Relaxed structures from a DFT study of the Σ11 (7 7 10)/(1 1 14)[1-10] asymmetric tilt grain boundary in bcc Ta

They can include metastable forms and reference structures, such as a clean host or a free molecule. Learned potentials proposed many of the starting structures, and made any amorphous part.

One form of the boundary (Ta230), relaxed in r2SCAN:
230
Lattice="9.3474 0 0.0109 0 16.4413 -0.0047 -4.677 -0.2266 27.3641" pbc="T T T"
Ta 1.17 11.56 0.097
Ta 5.842 11.576 0.109
Ta 1.172 14.452 0.369
Ta 5.841 14.483 0.407
Ta 3.513 7.651 0.534
Ta 8.171 7.657 0.529
Ta 1.174 0.794 0.855
Ta 5.836 0.808 0.91
Ta 1.172 3.66 1.037
Ta 5.837 3.671 1.048
Ta 3.511 10.391 1.31
Ta 8.175 10.39 1.315
Ta 1.17 6.522 1.612
Ta 5.84 6.507 1.633
Ta 3.51 13.271 1.577
Ta 8.176 13.267 1.587
Ta 3.497 16.07 2.04
Ta 8.187 16.077 2.058
Ta 3.507 2.422 2.312
Ta 8.179 2.432 2.324
Ta 1.171 9.247 2.445
Ta 5.838 9.25 2.446
Ta 3.507 5.321 2.677
Ta 8.177 5.329 2.683
Ta 1.171 12.01 2.837
Ta 5.841 12.038 2.857
Ta 1.17 14.912 3.169
Ta 5.84 14.967 3.237
Ta 3.513 8.096 3.51
Ta 8.171 8.1 3.511
Ta 5.842 4.114 3.63
Ta 1.171 4.166 3.589
Ta 1.17 1.263 3.826
Ta 5.84 1.276 4.176
Ta 3.511 13.69 4.156
Ta 8.172 13.694 4.164
Ta 3.518 10.825 4.393
Ta 8.167 10.827 4.391
Ta 1.169 6.899 4.51
Ta 5.842 6.878 4.499
Ta 3.412 2.866 4.938
Ta 8.272 2.861 4.944
Ta 3.4 16.397 4.98
Ta 8.281 16.395 4.989
Ta 1.164 9.523 5.439
Ta 3.535 5.734 5.542
Ta 8.151 5.734 5.54
Ta 5.837 9.535 5.454
Ta 1.161 12.304 5.534
Ta 5.832 12.379 5.549
Ta 1.167 15.15 6.114
Ta 5.842 3.865 6.207
Ta 1.168 4.058 6.158
Ta 5.835 15.359 6.192
Ta 3.515 8.364 6.574
Ta 8.17 8.367 6.572
Ta 3.502 13.371 6.704
Ta 8.17 13.375 6.709
Ta 4.519 1.459 7.104
Ta 7.152 1.455 7.118
Ta 1.212 1.419 7.16
Ta 5.844 6.407 7.317
Ta 1.168 6.519 7.316
Ta -1.08 3.959 7.707
Ta 3.422 3.961 7.71
Ta -1.075 10.922 7.998
Ta 3.612 10.919 8.006
Ta -1.011 15.704 8.018
Ta 3.368 15.697 8.026
Ta 1.172 13.205 8.262
Ta 5.841 13.378 8.26
Ta 5.841 8.901 8.42
Ta 1.165 8.96 8.413
Ta -1.174 6.51 8.877
Ta 3.512 6.511 8.884
Ta 5.85 3.911 9.133
Ta 1.172 4.094 9.248
Ta 5.858 16.076 9.407
Ta -0.94 1.762 9.519
Ta 3.314 1.762 9.528
Ta 1.175 15.899 9.639
Ta -1.143 13.466 9.805
Ta 3.521 13.459 9.809
Ta 1.205 11.163 10.044
Ta 5.891 11.205 9.992
Ta -1.173 8.99 10.134
Ta 3.529 8.991 10.139
Ta 5.85 6.633 10.44
Ta 1.167 6.687 10.473
Ta -1.161 4.334 10.806
Ta 3.516 4.34 10.806
Ta 5.864 1.925 11.04
Ta 1.174 1.954 11.17
Ta -1.159 16.015 11.23
Ta 3.525 16.02 11.224
Ta 1.181 13.697 11.442
Ta 5.871 13.755 11.386
Ta -1.16 11.371 11.676
Ta 3.555 11.365 11.669
Ta 1.172 9.096 11.879
Ta 5.862 9.095 11.862
Ta -1.163 6.832 12.119
Ta 3.521 6.83 12.112
Ta 1.172 4.514 12.43
Ta 5.858 4.458 12.373
Ta -1.157 2.129 12.688
Ta 3.517 2.145 12.664
Ta 5.862 16.258 12.843
Ta 1.177 16.212 12.91
Ta 3.531 13.87 13.021
Ta -1.157 13.873 13.066
Ta 1.181 11.544 13.325
Ta 5.868 11.557 13.312
Ta 3.528 9.241 13.562
Ta -1.164 9.257 13.581
Ta 1.174 6.965 13.807
Ta 5.867 6.95 13.788
Ta 3.522 4.663 14.045
Ta -1.166 4.65 14.058
Ta 1.171 2.337 14.349
Ta 5.86 2.334 14.303
Ta -1.16 -0.051 14.526
Ta 3.526 -0.005 14.459
Ta 1.185 14.062 14.705
Ta 5.86 14.078 14.681
Ta 3.531 11.693 14.939
Ta -1.155 11.749 14.996
Ta 1.182 9.377 15.258
Ta 5.866 9.375 15.251
Ta -1.16 7.112 15.508
Ta 3.53 7.111 15.49
Ta 1.148 4.841 15.701
Ta 5.863 4.836 15.693
Ta 3.522 2.51 15.927
Ta -1.168 2.452 15.983
Ta 1.178 0.187 16.146
Ta 5.862 0.191 16.139
Ta 3.528 14.253 16.199
Ta -1.162 14.282 16.329
Ta 1.186 11.867 16.564
Ta 5.864 11.873 16.564
Ta 3.535 9.52 16.896
Ta -1.148 9.574 16.93
Ta 1.173 7.216 17.231
Ta 5.876 7.217 17.236
Ta 3.497 5.044 17.326
Ta -1.188 5.002 17.377
Ta 1.181 2.748 17.561
Ta 5.846 2.741 17.565
Ta 3.528 0.307 17.73
Ta 1.389 14.445 17.841
Ta 5.642 14.445 17.85
Ta -1.156 0.131 17.963
Ta 3.53 12.113 18.122
Ta -1.147 12.296 18.236
Ta 1.19 9.696 18.486
Ta 5.876 9.696 18.492
Ta -1.138 7.306 18.95
Ta 3.538 7.247 18.956
Ta -1.139 2.829 19.11
Ta 3.531 3.002 19.108
Ta 1.335 0.51 19.343
Ta 5.714 0.503 19.351
Ta 1.091 5.288 19.363
Ta 5.777 5.284 19.372
Ta 1.28 12.246 19.659
Ta 5.783 12.248 19.662
Ta 3.535 9.688 20.053
Ta -1.141 9.799 20.053
Ta 3.491 14.788 20.209
Ta 0.184 14.748 20.265
Ta -2.45 14.752 20.251
Ta -3.468 2.832 20.661
Ta 1.201 2.836 20.665
Ta -3.467 7.84 20.798
Ta 1.188 7.842 20.795
Ta -1.133 0.848 21.177
Ta 3.534 12.148 21.212
Ta -1.14 12.342 21.162
Ta 3.536 1.056 21.256
Ta -1.13 3.827 21.821
Ta 3.541 3.903 21.835
Ta -3.448 10.473 21.83
Ta 1.167 10.473 21.828
Ta -1.134 6.672 21.916
Ta 3.538 6.684 21.931
Ta -3.569 13.346 22.425
Ta 1.291 13.341 22.431
Ta -3.579 16.253 22.375
Ta 1.302 16.251 22.384
Ta -1.139 9.329 22.87
Ta 3.533 9.308 22.859
Ta -3.465 5.38 22.978
Ta 1.185 5.381 22.976
Ta -3.47 2.512 23.206
Ta 1.192 2.517 23.214
Ta -1.137 14.931 23.193
Ta 3.533 14.944 23.543
Ta -1.139 12.093 23.74
Ta 3.531 12.041 23.78
Ta -3.468 8.107 23.859
Ta 1.19 8.111 23.859
Ta -1.137 1.24 24.133
Ta 3.532 1.294 24.201
Ta -1.139 4.169 24.512
Ta 3.532 4.197 24.532
Ta -3.475 10.878 24.686
Ta 1.195 10.886 24.692
Ta -1.135 6.957 24.923
Ta 3.532 6.96 24.924
Ta -3.477 13.775 25.046
Ta 1.196 13.785 25.057
Ta -3.484 0.13 25.311
Ta 1.206 0.137 25.329
Ta -1.138 9.7 25.737
Ta -3.474 2.94 25.782
Ta 1.192 2.936 25.792
Ta 3.533 9.685 25.757
Ta -3.472 5.817 26.055
Ta 1.192 5.816 26.059
Ta -1.134 12.536 26.321
Ta 3.531 12.547 26.332
Ta -1.133 15.399 26.459
Ta 3.529 15.413 26.514
Ta -3.469 8.55 26.841
Ta 1.19 8.556 26.835
Ta -1.139 1.724 26.963
Ta 3.531 1.755 27.001
Ta -1.14 4.631 27.26
Ta 3.532 4.647 27.273
